Relaxed structures: Fd-3m Ge(110) on Pbam Bi2Al4O9(100)

2 cells of Ge(110) on 1 of Bi2Al4O9(100), with [001] along [001]; the film is strained by +1.2% and +0.3% in the plane and −0.3% along its normal. The learned potential PET-MAD placed the film on the substrate, for up to three pairs of terminations. DFT then relaxed up to 6 Å on each side of the interface, with the rest of the substrate held and the rest of the film rigid, and the same atoms of each slab alone.

The strained slab of Fd-3m Ge(110) alone (Ge44H4), relaxed in r2SCAN+rVV10:
48
Lattice="5.6766 0 0 0 8.1016 0 0 0 34.56" pbc="T T F"
Ge 2.52 0.915 6.553
Ge 2.521 4.966 6.554
Ge 3.739 2.941 7.316
Ge 3.739 6.992 7.315
Ge 1.358 0.913 8.802
Ge 5.615 2.939 8.844
Ge 1.358 4.964 8.802
Ge 5.615 6.99 8.844
Ge 2.741 0.912 10.839
Ge 2.741 4.963 10.839
Ge 4.156 2.937 10.859
Ge 4.156 6.988 10.859
Ge 1.328 0.909 12.853
Ge 5.597 2.934 12.852
Ge 1.328 4.96 12.853
Ge 5.597 6.985 12.852
Ge 2.759 0.909 14.848
Ge 4.166 2.935 14.848
Ge 2.759 4.96 14.848
Ge 4.166 6.985 14.848
Ge 1.328 0.909 16.843
Ge 5.597 2.934 16.843
Ge 1.328 4.96 16.843
Ge 5.597 6.985 16.843
Ge 2.759 0.909 18.838
Ge 4.166 2.935 18.838
Ge 2.759 4.96 18.838
Ge 4.166 6.985 18.838
Ge 1.328 0.909 20.833
Ge 5.597 2.934 20.833
Ge 1.328 4.96 20.833
Ge 5.597 6.985 20.833
Ge 2.759 0.912 22.826
Ge 4.168 2.937 22.826
Ge 2.759 4.963 22.826
Ge 4.168 6.988 22.826
Ge 1.328 0.914 24.82
Ge 5.6 2.939 24.82
Ge 1.328 4.965 24.82
Ge 5.6 6.99 24.82
Ge 2.783 0.919 26.778
Ge 4.148 2.945 26.78
Ge 2.783 4.97 26.778
Ge 4.148 6.995 26.78
H 1.89 0.917 28.034
H 5.044 2.941 28.032
H 1.89 4.968 28.034
H 5.044 6.992 28.032
